Relaxed structures: P63/mmc InSe(0001) on R-3m Al4C3(0001)

3 cells of InSe(0001) on 4 of Al4C3(0001), with [01-10] along [1-210]; the film is strained by −4.5% and −4.5% in the plane and +2.6% along its normal. The learned potential PET-MAD placed the film on the substrate, for up to three pairs of terminations. DFT then relaxed up to 6 Å on each side of the interface, with the rest of the substrate held and the rest of the film rigid, and the same atoms of each slab alone.

The interface (48 Al, 36 C, 18 In and 18 Se atoms), relaxed in r2SCAN+rVV10:
120
Lattice="6.6608 0 0 -3.3304 5.7685 0 0 0 64" pbc="T T F"
Al -0.002 1.918 7.545
Al 3.329 1.918 7.545
Al -1.667 4.802 7.545
Al 1.663 4.802 7.545
C 1.663 2.879 7.782
C 4.994 2.879 7.782
C -0.002 5.763 7.782
C 3.329 5.763 7.782
Al -1.663 2.881 9.724
Al 1.667 2.881 9.724
Al -3.329 5.765 9.724
Al 0.002 5.765 9.724
C 0 1.919 10.731
C 3.33 1.919 10.731
C -1.665 4.804 10.731
C 1.665 4.804 10.731
Al 1.667 0.957 11.712
Al 4.997 0.957 11.712
Al 0.001 3.841 11.712
Al 3.332 3.841 11.712
C 1.665 0.961 13.621
C 4.996 0.961 13.621
C 0 3.846 13.621
C 3.33 3.846 13.621
Al 0 1.923 13.959
Al 3.33 1.923 13.959
Al -1.665 4.807 13.959
Al 1.665 4.807 13.959
Al 1.665 0.961 15.777
Al 4.996 0.961 15.777
Al 0 3.846 15.777
Al 3.33 3.846 15.777
C 0 1.923 16.114
C 3.33 1.923 16.114
C -1.665 4.807 16.114
C 1.665 4.807 16.114
Al 0 1.923 18.026
Al 3.33 1.923 18.026
Al -1.665 4.807 18.026
Al 1.665 4.807 18.026
C 1.665 0.961 19.017
C 4.996 0.961 19.017
C 0 3.846 19.017
C 3.33 3.846 19.017
Al 0 0 20.009
Al 3.33 0 20.009
Al -1.665 2.884 20.009
Al 1.665 2.884 20.009
C 0 0 21.921
C 3.33 0 21.921
C -1.665 2.884 21.921
C 1.665 2.884 21.921
Al 1.665 0.961 22.258
Al 4.996 0.961 22.258
Al 0 3.846 22.258
Al 3.33 3.846 22.258
Al 0 0 24.076
Al 3.33 0 24.076
Al -1.665 2.884 24.076
Al 1.665 2.884 24.076
C 1.665 0.961 24.414
C 4.996 0.961 24.414
C 0 3.846 24.414
C 3.33 3.846 24.414
Al 1.665 0.962 26.325
Al 4.995 0.962 26.325
Al 0 3.848 26.325
Al 3.33 3.846 26.327
C 0 0.001 27.315
C 3.33 0 27.312
C 1.667 2.886 27.315
C 4.993 2.886 27.315
Al 0 1.927 28.305
Al 3.33 1.915 28.319
Al -1.663 4.811 28.32
Al 1.662 4.812 28.321
C 0.001 1.93 30.236
C 3.33 1.917 30.256
C -1.668 4.809 30.257
C 1.668 4.81 30.258
Al 0 0.007 30.481
Al 1.668 2.886 30.477
Al 4.993 2.885 30.475
Al -0.001 5.764 30.522
Se -0.045 1.559 33.676
Se 3.277 3.494 33.651
Se -0.039 5.418 33.659
In 2.181 1.571 35.034
In -1.166 3.493 35.026
In 2.178 5.407 35.044
In 2.176 1.568 37.808
In -1.156 3.493 37.806
In 2.173 5.412 37.812
Se -0.046 1.568 39.173
Se 3.284 3.491 39.173
Se -0.046 5.413 39.173
Se 2.171 1.551 42.339
Se -1.16 3.474 42.339
Se 2.171 5.396 42.339
In -0.049 1.551 43.703
In 3.281 3.474 43.703
In -0.049 5.396 43.703
In -0.056 1.556 46.48
In 3.274 3.479 46.48
In -0.056 5.402 46.48
Se 2.164 1.556 47.844
Se -1.166 3.479 47.844
Se 2.164 5.402 47.844
Se -0.044 1.559 51.026
Se 3.286 3.481 51.026
Se -0.044 5.404 51.026
In 2.176 1.559 52.388
In -1.155 3.482 52.388
In 2.176 5.404 52.388
In 2.186 1.553 55.162
In -1.144 3.475 55.162
In 2.186 5.398 55.162
Se -0.033 1.551 56.526
Se 3.297 3.474 56.526
Se -0.034 5.397 56.526

The strained slab of P63/mmc InSe(0001) alone (18 In and 18 Se atoms), relaxed in r2SCAN+rVV10:
36
Lattice="6.6608 0 0 -3.3304 5.7685 0 0 0 36" pbc="T T F"
Se -0.037 1.577 6.574
Se 3.293 3.5 6.574
Se -0.037 5.423 6.574
In 2.182 1.577 7.939
In -1.149 3.499 7.939
In 2.182 5.422 7.939
In 2.172 1.579 10.712
In -1.158 3.502 10.712
In 2.172 5.425 10.712
Se -0.049 1.58 12.073
Se 3.282 3.503 12.073
Se -0.049 5.426 12.073
Se 2.168 1.563 15.239
Se -1.162 3.486 15.239
Se 2.168 5.409 15.239
In -0.052 1.563 16.603
In 3.278 3.486 16.603
In -0.052 5.409 16.603
In -0.059 1.568 19.38
In 3.271 3.491 19.38
In -0.059 5.414 19.38
Se 2.162 1.568 20.744
Se -1.169 3.491 20.744
Se 2.162 5.414 20.744
Se -0.047 1.571 23.926
Se 3.283 3.494 23.926
Se -0.047 5.416 23.926
In 2.173 1.571 25.288
In -1.157 3.494 25.288
In 2.173 5.416 25.288
In 2.183 1.565 28.062
In -1.147 3.488 28.062
In 2.183 5.41 28.062
Se -0.036 1.563 29.426
Se 3.294 3.486 29.426
Se -0.036 5.409 29.426
